Relaxed structures: SrPdP

In SrPdP, every Sr atom was replaced by Ca or Ba. Each began in the structure of SrPdP, and the atoms and the lattice relaxed within its symmetry.

SrPdP (P63/mmc), relaxed in PBEsol (Quantum ESPRESSO):
{"group": "P6_3/mmc", "cell": {"a": 4.095, "c": 8.868}, "sites": [["P", "2d", "1/3", "2/3", 0.75], ["Pd", "2c", "1/3", "2/3", 0.25], ["Sr", "2a", 0, 0, 0]]}

SrPdP (P63/mmc), relaxed in AM05 (VASP):
{"group": "P6_3/mmc", "cell": {"a": 4.09, "c": 8.926}, "sites": [["P", "2d", "1/3", "2/3", 0.75], ["Pd", "2c", "1/3", "2/3", 0.25], ["Sr", "2a", 0, 0, 0]]}

SrPdP (P63/mmc), relaxed in TM (VASP):
{"group": "P6_3/mmc", "cell": {"a": 4.121, "c": 8.822}, "sites": [["P", "2d", "1/3", "2/3", 0.75], ["Pd", "2c", "1/3", "2/3", 0.25], ["Sr", "2a", 0, 0, 0]]}

SrPdP (P63/mmc), relaxed in vdW-DF-cx (SIESTA):
{"group": "P6_3/mmc", "cell": {"a": 4.146, "c": 8.791}, "sites": [["P", "2d", "1/3", "2/3", 0.75], ["Pd", "2c", "1/3", "2/3", 0.25], ["Sr", "2a", 0, 0, 0]]}

CaPdP (P63/mmc), relaxed in PBEsol (Quantum ESPRESSO):
{"group": "P6_3/mmc", "cell": {"a": 4.034, "c": 8.282}, "sites": [["Ca", "2a", 0, 0, 0], ["P", "2d", "1/3", "2/3", 0.75], ["Pd", "2c", "1/3", "2/3", 0.25]]}

CaPdP (P63/mmc), relaxed in TM (VASP):
{"group": "P6_3/mmc", "cell": {"a": 4.057, "c": 8.23}, "sites": [["Ca", "2a", 0, 0, 0], ["P", "2d", "1/3", "2/3", 0.75], ["Pd", "2c", "1/3", "2/3", 0.25]]}

CaPdP (P63/mmc), relaxed in vdW-DF-cx (SIESTA):
{"group": "P6_3/mmc", "cell": {"a": 4.084, "c": 8.17}, "sites": [["Ca", "2a", 0, 0, 0], ["P", "2d", "1/3", "2/3", 0.75], ["Pd", "2c", "1/3", "2/3", 0.25]]}

BaPdP (P63/mmc), relaxed in AM05 (VASP):
{"group": "P6_3/mmc", "cell": {"a": 4.157, "c": 9.448}, "sites": [["Ba", "2a", 0, 0, 0], ["P", "2d", "1/3", "2/3", 0.75], ["Pd", "2c", "1/3", "2/3", 0.25]]}

BaPdP (P63/mmc), relaxed in TM (VASP):
{"group": "P6_3/mmc", "cell": {"a": 4.192, "c": 9.38}, "sites": [["Ba", "2a", 0, 0, 0], ["P", "2d", "1/3", "2/3", 0.75], ["Pd", "2c", "1/3", "2/3", 0.25]]}

BaPdP (P63/mmc), relaxed in vdW-DF-cx (SIESTA):
{"group": "P6_3/mmc", "cell": {"a": 4.219, "c": 9.348}, "sites": [["Ba", "2a", 0, 0, 0], ["P", "2d", "1/3", "2/3", 0.75], ["Pd", "2c", "1/3", "2/3", 0.25]]}

CaPdP (P63/mmc), held on the lattice of SrPdP, relaxed in PBEsol (Quantum ESPRESSO):
{"group": "P6_3/mmc", "cell": {"a": 4.095, "c": 8.868}, "sites": [["Ca", "2a", 0, 0, 0], ["P", "2d", "1/3", "2/3", 0.75], ["Pd", "2c", "1/3", "2/3", 0.25]]}

CaPdP (P63/mmc), held on the lattice of SrPdP, relaxed in TM (VASP):
{"group": "P6_3/mmc", "cell": {"a": 4.121, "c": 8.822}, "sites": [["Ca", "2a", 0, 0, 0], ["P", "2d", "1/3", "2/3", 0.75], ["Pd", "2c", "1/3", "2/3", 0.25]]}

CaPdP (P63/mmc), held on the lattice of SrPdP, relaxed in vdW-DF-cx (SIESTA):
{"group": "P6_3/mmc", "cell": {"a": 4.146, "c": 8.79}, "sites": [["Ca", "2a", 0, 0, 0], ["P", "2d", "1/3", "2/3", 0.75], ["Pd", "2c", "1/3", "2/3", 0.25]]}
